Relaxed crystal structures

Re2RuZn2P3 (I4mm), relaxed in r2SCAN+rVV10:
{"group": "I4mm", "cell": {"a": 3.106, "c": 22.995}, "sites": [["Re", "2a", 0, 0, 0], ["Re", "2a", 0, 0, 0.2981], ["Ru", "2a", 0, 0, 0.6461], ["Zn", "2a", 0, 0, 0.423], ["Zn", "2a", 0, 0, 0.8693], ["P", "2a", 0, 0, 0.1102], ["P", "2a", 0, 0, 0.5418], ["P", "2a", 0, 0, 0.7518]]}

Re2RuZn2P3 (Pmc21), relaxed in r2SCAN+rVV10:
{"group": "Pmc2_1", "cell": {"a": 3.051, "b": 12.748, "c": 5.724}, "sites": [["Ru", "2a", 0, 0.0124, 0.5], ["P", "2b", 0.5, 0.0949, 0.8128], ["Re", "2b", 0.5, 0.2086, 0.4911], ["Re", "2b", 0.5, 0.2721, -0.017], ["P", "2a", 0, 0.1547, 0.1825], ["P", "2a", 0, 0.3288, 0.6657], ["Zn", "2a", 0, 0.4557, 0.003], ["Zn", "2b", 0.5, 0.4014, 0.3378]]}

Re2RuZn2P3 (Pm), relaxed in r2SCAN+rVV10:
{"group": "Pm", "cell": {"a": 5.97, "b": 3.004, "c": 13.223, "beta": 101.9}, "sites": [["Ru", "1a", 0.027, 0, 0.091], ["Ru", "1b", 0.438, 0.5, 0.8926], ["P", "1a", 0.4415, 0, 0.1513], ["P", "1b", 0.7949, 0.5, 0.8403], ["P", "1a", 0.6251, 0, 0.0178], ["P", "1b", 0.1031, 0.5, 0.9659], ["P", "1b", 0.9334, 0.5, 0.2241], ["P", "1a", 0.2263, 0, 0.7521], ["Re", "1b", 0.578, 0.5, 0.2858], ["Re", "1a", 0.8057, 0, 0.7082], ["Re", "1a", 0.2302, 0, 0.3036], ["Re", "1b", 0.4389, 0.5, 0.6654], ["Zn", "1a", 0.9, 0, 0.4067], ["Zn", "1b", -0.0295, 0.5, 0.5774], ["Zn", "1b", 0.255, 0.5, 0.4683], ["Zn", "1a", 0.5924, 0, 0.5056]]}

Re2RuZn2P3 (Pm), relaxed in r2SCAN+rVV10:
{"group": "Pm", "cell": {"a": 5.355, "b": 2.912, "c": 73.309, "beta": 88.34}, "sites": [["Ru", "1a", 0, 0, 0], ["P", "1b", 0.3285, 0.5, 0.9897], ["P", "1b", 0.6614, 0.5, 0.0093], ["Ru", "1b", 0.4738, 0.5, 0.0389], ["P", "1a", 0.1426, 0, 0.0292], ["P", "1a", 0.8016, 0, 0.0489], ["Ru", "1a", -0.0401, 0, 0.0786], ["P", "1b", 0.2979, 0.5, 0.0688], ["P", "1b", 0.6221, 0.5, 0.0886], ["Ru", "1b", 0.4435, 0.5, 0.1183], ["P", "1a", 0.1133, 0, 0.1085], ["P", "1a", 0.7734, 0, 0.1283], ["Ru", "1a", -0.0721, 0, 0.1581], ["P", "1b", 0.2658, 0.5, 0.1482], ["P", "1b", 0.5899, 0.5, 0.168], ["Ru", "1b", 0.4119, 0.5, 0.1978], ["P", "1a", 0.0818, 0, 0.188], ["P", "1a", 0.742, 0, 0.2078], ["Ru", "1a", -0.1039, 0, 0.2376], ["P", "1b", 0.2341, 0.5, 0.2277], ["P", "1b", 0.5582, 0.5, 0.2475], ["Ru", "1b", 0.38, 0.5, 0.2774], ["P", "1a", 0.0503, 0, 0.2675], ["P", "1a", 0.7105, 0, 0.2873], ["Ru", "1a", -0.1372, 0, 0.3171], ["P", "1b", 0.2017, 0.5, 0.3072], ["P", "1b", 0.5267, 0.5, 0.3269], ["Ru", "1b", 0.3505, 0.5, 0.3564], ["P", "1a", 0.0168, 0, 0.3471], ["P", "1a", 0.6739, 0, 0.3676], ["P", "1b", 0.1663, 0.5, 0.3856], ["Re", "1a", 0.8416, 0, 0.3984], ["Re", "1a", 0.3094, 0, 0.4101], ["P", "1b", 0.6048, 0.5, 0.4198], ["Re", "1b", -0.004, 0.5, 0.4304], ["Re", "1a", 0.3278, 0, 0.4487], ["P", "1a", 0.7538, 0, 0.4527], ["Re", "1b", 0.0049, 0.5, 0.4686], ["Re", "1b", 0.5027, 0.5, 0.4786], ["P", "1a", 0.2433, 0, 0.4945], ["Re", "1a", -0.1866, 0, 0.4997], ["Re", "1b", 0.4594, 0.5, 0.5174], ["P", "1b", 0.0298, 0.5, 0.5223], ["Re", "1a", 0.7703, 0, 0.5382], ["Re", "1a", 0.2661, 0, 0.5483], ["P", "1b", 0.5141, 0.5, 0.564], ["Re", "1b", -0.0609, 0.5, 0.569], ["Re", "1a", 0.2791, 0, 0.587], ["P", "1a", 0.7047, 0, 0.592], ["Re", "1b", -0.0472, 0.5, 0.6076], ["Re", "1b", 0.4487, 0.5, 0.6178], ["P", "1a", 0.1887, 0, 0.6336], ["Re", "1a", -0.2418, 0, 0.6386], ["Re", "1b", 0.4022, 0.5, 0.6565], ["P", "1b", -0.0264, 0.5, 0.6615], ["Re", "1a", 0.7147, 0, 0.6772], ["Re", "1a", 0.2209, 0, 0.6873], ["P", "1b", 0.4515, 0.5, 0.7064], ["Re", "1b", -0.1105, 0.5, 0.7061], ["Re", "1a", 0.2002, 0, 0.7259], ["Zn", "1a", 0.6929, 0, 0.7334], ["Zn", "1b", 0.4216, 0.5, 0.7543], ["Zn", "1b", 0.9586, 0.5, 0.754], ["Zn", "1a", 0.6874, 0, 0.7781], ["Zn", "1a", 1.1883, 0, 0.7802], ["Zn", "1b", -0.0688, 0.5, 0.804], ["Zn", "1b", 0.4403, 0.5, 0.8043], ["Zn", "1a", 0.1868, 0, 0.8293], ["Zn", "1a", 0.6868, 0, 0.8293], ["Zn", "1b", -0.0609, 0.5, 0.8545], ["Zn", "1b", 0.4407, 0.5, 0.8547], ["Zn", "1a", 0.1939, 0, 0.8797], ["Zn", "1a", 0.6944, 0, 0.8799], ["Zn", "1b", -0.0529, 0.5, 0.9049], ["Zn", "1b", 0.4469, 0.5, 0.905], ["Zn", "1a", 0.1991, 0, 0.9297], ["Zn", "1a", 0.6962, 0, 0.9298], ["Zn", "1b", -0.0384, 0.5, 0.9538], ["Zn", "1b", 0.4295, 0.5, 0.954], ["Zn", "1a", 0.6989, 0, 0.9739]]}

Re2RuP3 (Pnma), relaxed in r2SCAN+rVV10:
{"group": "Pnma", "cell": {"a": 5.679, "b": 3.075, "c": 18.571}, "sites": [["Ru", "4c", 0.514, 0.75, 0.2404], ["P", "4c", 0.1956, 0.25, 0.185], ["Re", "4c", 0.0113, 0.25, 0.0643], ["Re", "4c", 0.5097, 0.25, 0.1018], ["P", "4c", 0.3169, 0.75, 0.021], ["P", "4c", 0.8126, 0.75, 0.1464]]}

Re2RuZn2P3 (P21/m), relaxed in r2SCAN+rVV10:
{"group": "P2_1/m", "cell": {"a": 7.822, "b": 4.461, "c": 7.873, "beta": 120.93}, "sites": [["Re", "2e", 0.1653, 0.25, 0.0605], ["Re", "2e", 0.9387, 0.25, 0.254], ["Ru", "2e", 0.8185, 0.25, 0.7024], ["P", "2e", 0.6987, 0.25, 0.92], ["P", "2e", 0.0667, 0.25, 0.6218], ["P", "2e", 0.295, 0.25, 0.4075], ["Zn", "4f", 0.3901, -0.006, 0.7335]]}

Re2RuZn2P3 (Pm), relaxed in r2SCAN+rVV10:
{"group": "Pm", "cell": {"a": 5.386, "b": 2.929, "c": 72.357, "beta": 88.63}, "sites": [["Ru", "1a", 0, 0, 0], ["Re", "1a", 0.513, 0, 0.9847], ["P", "1b", 0.1981, 0.5, 0.9782], ["P", "1b", 0.6677, 0.5, 0.0092], ["Ru", "1b", 0.491, 0.5, 0.0394], ["P", "1a", 0.1668, 0, 0.0288], ["P", "1a", 0.8232, 0, 0.049], ["Ru", "1a", 0.9823, 0, 0.0793], ["P", "1b", 0.3179, 0.5, 0.0694], ["P", "1b", 0.6449, 0.5, 0.0893], ["Ru", "1b", 0.4682, 0.5, 0.1195], ["P", "1a", 0.1376, 0, 0.1095], ["P", "1a", 0.7981, 0, 0.1295], ["Ru", "1a", 0.9551, 0, 0.1597], ["P", "1b", 0.2917, 0.5, 0.1497], ["P", "1b", 0.6185, 0.5, 0.1697], ["Ru", "1b", 0.4423, 0.5, 0.1999], ["P", "1a", 0.1121, 0, 0.1899], ["P", "1a", 0.7724, 0, 0.2099], ["Ru", "1a", 0.9295, 0, 0.2401], ["P", "1b", 0.2657, 0.5, 0.2301], ["P", "1b", 0.5923, 0.5, 0.2501], ["Ru", "1b", 0.4186, 0.5, 0.2804], ["P", "1a", 0.0868, 0, 0.2703], ["P", "1a", 0.7466, 0, 0.2901], ["Ru", "1a", 0.9039, 0, 0.3201], ["P", "1b", 0.242, 0.5, 0.3107], ["P", "1b", 0.5725, 0.5, 0.3314], ["Ru", "1b", 0.3807, 0.5, 0.3613], ["P", "1a", 0.0651, 0, 0.3496], ["Re", "1b", 0.8853, 0.5, 0.3735], ["P", "1a", 0.5784, 0, 0.3833], ["P", "1b", 0.2023, 0.5, 0.3942], ["Re", "1a", 0.9017, 0, 0.4071], ["Re", "1a", 0.3917, 0, 0.4164], ["P", "1b", 0.6588, 0.5, 0.4317], ["Re", "1b", 0.0784, 0.5, 0.4377], ["Re", "1a", 0.4231, 0, 0.4554], ["P", "1a", 0.845, 0, 0.4612], ["Re", "1b", 0.1006, 0.5, 0.4763], ["Re", "1b", 0.5951, 0.5, 0.4866], ["P", "1a", 0.338, 0, 0.5026], ["Re", "1a", 0.9081, 0, 0.5076], ["Re", "1b", 0.5563, 0.5, 0.5257], ["P", "1b", 0.1274, 0.5, 0.5307], ["Re", "1a", 0.8695, 0, 0.5465], ["Re", "1a", 0.3661, 0, 0.5568], ["P", "1b", 0.6141, 0.5, 0.5726], ["Re", "1b", 1.0394, 0.5, 0.5776], ["Re", "1a", 0.381, 0, 0.5957], ["P", "1a", 0.807, 0, 0.6007], ["Re", "1b", 1.055, 0.5, 0.6167], ["Re", "1b", 0.5537, 0.5, 0.6269], ["P", "1a", 0.292, 0, 0.6423], ["Re", "1a", 0.8651, 0, 0.6476], ["Re", "1b", 0.508, 0.5, 0.666], ["P", "1b", 1.084, 0.5, 0.6713], ["Re", "1a", 0.8162, 0, 0.6861], ["Re", "1a", 0.332, 0, 0.6965], ["P", "1b", 0.5983, 0.5, 0.7111], ["Zn", "1b", 1.0237, 0.5, 0.7167], ["Zn", "1a", 0.1588, 0, 0.7438], ["Zn", "1a", 0.6545, 0, 0.7428], ["Zn", "1b", 0.3982, 0.5, 0.7674], ["Zn", "1b", 0.8898, 0.5, 0.768], ["Zn", "1a", 0.1323, 0, 0.7924], ["Zn", "1a", 0.6279, 0, 0.7931], ["Zn", "1b", 0.3645, 0.5, 0.818], ["Zn", "1b", 0.8671, 0.5, 0.818], ["Zn", "1a", 0.1014, 0, 0.8432], ["Zn", "1a", 0.6023, 0, 0.8434], ["Zn", "1b", 0.3378, 0.5, 0.8685], ["Zn", "1b", 0.8393, 0.5, 0.8688], ["Zn", "1a", 0.0785, 0, 0.894], ["Zn", "1a", 0.5748, 0, 0.8935], ["Zn", "1b", 0.3276, 0.5, 0.9189], ["Zn", "1b", 0.8053, 0.5, 0.9184], ["Zn", "1a", 1.0609, 0, 0.941], ["Zn", "1a", 0.5308, 0, 0.9456], ["Zn", "1b", 0.8201, 0.5, 0.9648]]}

Re2RuZn2P3 (P3m1), relaxed in r2SCAN+rVV10:
{"group": "P3m1", "cell": {"a": 3.172, "c": 13.568}, "sites": [["P", "1a", 0, 0, 0], ["Re", "1b", "1/3", "2/3", 0.1183], ["P", "1a", 0, 0, 0.23], ["Re", "1b", "1/3", "2/3", 0.3449], ["P", "1a", 0, 0, 0.4652], ["Ru", "1b", "1/3", "2/3", 0.561], ["Zn", "1c", "2/3", "1/3", 0.7048], ["Zn", "1b", "1/3", "2/3", 0.8471]]}

ReP (P-6m2), relaxed in r2SCAN+rVV10:
{"group": "P-6m2", "cell": {"a": 3.31, "c": 2.967}, "sites": [["Re", "1a", 0, 0, 0], ["P", "1d", "1/3", "2/3", 0.5]]}

Re2RuZn2P3 (P2/m), relaxed in r2SCAN+rVV10:
{"group": "P2/m", "cell": {"a": 6.118, "b": 3.048, "c": 48.102, "beta": 93.36}, "sites": [["Ru", "1a", 0, 0, 0], ["P", "2m", 0.3774, 0, 0.019], ["P", "2n", 0.8713, 0.5, 0.0344], ["Re", "2n", 0.5116, 0.5, 0.0535], ["Re", "2m", 0.1288, 0, 0.0599], ["P", "2m", 0.7738, 0, 0.0799], ["P", "2n", 0.2719, 0.5, 0.0943], ["Re", "2n", 0.6444, 0.5, 0.1142], ["P", "2n", 1.017, 0.5, 0.134], ["P", "2m", 0.5146, 0, 0.1485], ["Re", "2m", 0.1579, 0, 0.1684], ["Re", "2n", 0.7769, 0.5, 0.1748], ["P", "2n", 0.4188, 0.5, 0.1948], ["P", "2m", 0.9164, 0, 0.2093], ["Re", "2m", 0.2896, 0, 0.2292], ["P", "2m", 0.6668, 0, 0.2484], ["P", "2n", 0.1587, 0.5, 0.2634], ["Re", "2n", 0.7989, 0.5, 0.283], ["Re", "2m", 0.4189, 0, 0.2889], ["P", "2m", 1.0664, 0, 0.3093], ["P", "2n", 0.5767, 0.5, 0.3249], ["Ru", "2n", 0.9454, 0.5, 0.3403], ["Ru", "2m", 0.3557, 0, 0.3484], ["Zn", "2n", 0.648, 0.5, 0.3761], ["Zn", "2m", 0.973, 0, 0.3843], ["Zn", "2n", 0.2797, 0.5, 0.3939], ["Zn", "2m", 0.5872, 0, 0.4166], ["Ru", "2n", 0.9097, 0.5, 0.4265], ["Zn", "2m", 0.2234, 0, 0.441], ["Zn", "2n", 0.5451, 0.5, 0.458], ["Zn", "2m", 0.8668, 0, 0.4703], ["Zn", "2n", 0.1839, 0.5, 0.4853], ["Ru", "1g", 0.5, 0, 0.5]]}

Re2RuZn2P3 (Cm), relaxed in r2SCAN+rVV10:
{"group": "Cm", "cell": {"a": 147.543, "b": 2.916, "c": 5.343, "beta": 91.18}, "sites": [["Re", "2a", 0, 0, 0], ["Re", "2a", 0.005, 0, 0.4932], ["Re", "2a", 0.0241, 0, 0.5071], ["Re", "2a", 0.3773, 0, 0.7482], ["Re", "2a", 0.3963, 0, 0.7342], ["Re", "2a", 0.4013, 0, 0.2354], ["Re", "2a", 0.4205, 0, 0.2739], ["Re", "2a", 0.4462, 0, 0.7882], ["Re", "2a", 0.4654, 0, 0.7703], ["Re", "2a", 0.4704, 0, 0.2732], ["Re", "2a", 0.4897, 0, 0.3145], ["Re", "2a", 0.5144, 0, 0.822], ["Re", "2a", 0.8614, 0, 0.9074], ["Re", "2a", 0.8672, 0, 0.4376], ["Re", "2a", 0.8864, 0, 0.4139], ["Re", "2a", 0.9117, 0, 0.9222], ["Re", "2a", 0.9309, 0, 0.9606], ["Re", "2a", 0.9359, 0, 0.4635], ["Re", "2a", 0.9551, 0, 0.4464], ["Re", "2a", 0.9808, 0, 0.9611], ["Ru", "2a", 0.1829, 0, 0.3145], ["Ru", "2a", 0.2222, 0, 0.3379], ["Ru", "2a", 0.2617, 0, 0.3604], ["Ru", "2a", 0.3013, 0, 0.3831], ["Ru", "2a", 0.3405, 0, 0.4036], ["Ru", "2a", 0.6629, 0, 0.7913], ["Ru", "2a", 0.7025, 0, 0.8251], ["Ru", "2a", 0.742, 0, 0.8488], ["Ru", "2a", 0.7815, 0, 0.8715], ["Ru", "2a", 0.821, 0, 0.8957], ["Zn", "2a", 0.028, 0, 0.0142], ["Zn", "2a", 0.0501, 0, 0.0185], ["Zn", "2a", 0.051, 0, 0.5194], ["Zn", "2a", 0.0895, 0, 0.2859], ["Zn", "2a", 0.0895, 0, 0.7877], ["Zn", "2a", 0.1281, 0, 0.0518], ["Zn", "2a", 0.1282, 0, 0.559], ["Zn", "2a", 0.1506, 0, 0.0551], ["Zn", "2a", 0.5383, 0, 0.2838], ["Zn", "2a", 0.5381, 0, 0.7463], ["Zn", "2a", 0.5626, 0, 0.2716], ["Zn", "2a", 0.5626, 0, 0.7771], ["Zn", "2a", 0.5774, 0, 0.0303], ["Zn", "2a", 0.5775, 0, 0.5318], ["Zn", "2a", 0.6015, 0, 0.0425], ["Zn", "2a", 0.6015, 0, 0.5431], ["Zn", "2a", 0.6163, 0, 0.2994], ["Zn", "2a", 0.6162, 0, 0.8006], ["Zn", "2a", 0.6396, 0, 0.317], ["Zn", "2a", 0.6403, 0, 0.795], ["P", "2a", 0.1586, 0, 0.4572], ["P", "2a", 0.1683, 0, 0.1333], ["P", "2a", 0.1977, 0, 0.4891], ["P", "2a", 0.2075, 0, 0.1625], ["P", "2a", 0.2371, 0, 0.512], ["P", "2a", 0.2469, 0, 0.1857], ["P", "2a", 0.2766, 0, 0.5346], ["P", "2a", 0.2864, 0, 0.2084], ["P", "2a", 0.3161, 0, 0.5579], ["P", "2a", 0.3259, 0, 0.2308], ["P", "2a", 0.3551, 0, 0.5844], ["P", "2a", 0.3721, 0, 0.1417], ["P", "2a", 0.423, 0, 0.7034], ["P", "2a", 0.4437, 0, 0.2143], ["P", "2a", 0.4922, 0, 0.7431], ["P", "2a", 0.5144, 0, 0.2598], ["P", "2a", 0.6778, 0, 0.6483], ["P", "2a", 0.6877, 0, 0.9861], ["P", "2a", 0.7174, 0, 0.6694], ["P", "2a", 0.7272, 0, 0.0068], ["P", "2a", 0.7568, 0, 0.6916], ["P", "2a", 0.7667, 0, 0.0291], ["P", "2a", 0.7963, 0, 0.714], ["P", "2a", 0.8062, 0, 0.0514], ["P", "2a", 0.8359, 0, 0.7384], ["P", "2a", 0.8461, 0, 0.0786], ["P", "2a", 0.8884, 0, 0.987], ["P", "2a", 0.9092, 0, 0.4922], ["P", "2a", 0.9576, 0, 0.0196], ["P", "2a", 0.9783, 0, 0.5306]]}

Re2RuZn2P3 (Pnma), relaxed in r2SCAN+rVV10:
{"group": "Pnma", "cell": {"a": 11.712, "b": 3.054, "c": 12.177}, "sites": [["Re", "4c", 0.0845, 0.25, 0.0571], ["Re", "4c", 0.2364, 0.25, 0.8554], ["Ru", "4c", 0.1114, 0.25, 0.6511], ["Zn", "4c", 0.066, 0.25, 0.2991], ["Zn", "4c", 0.4222, 0.25, 0.976], ["P", "4c", 0.0388, 0.25, 0.8509], ["P", "4c", 0.243, 0.25, 0.1971], ["P", "4c", 0.2521, 0.25, 0.5063]]}
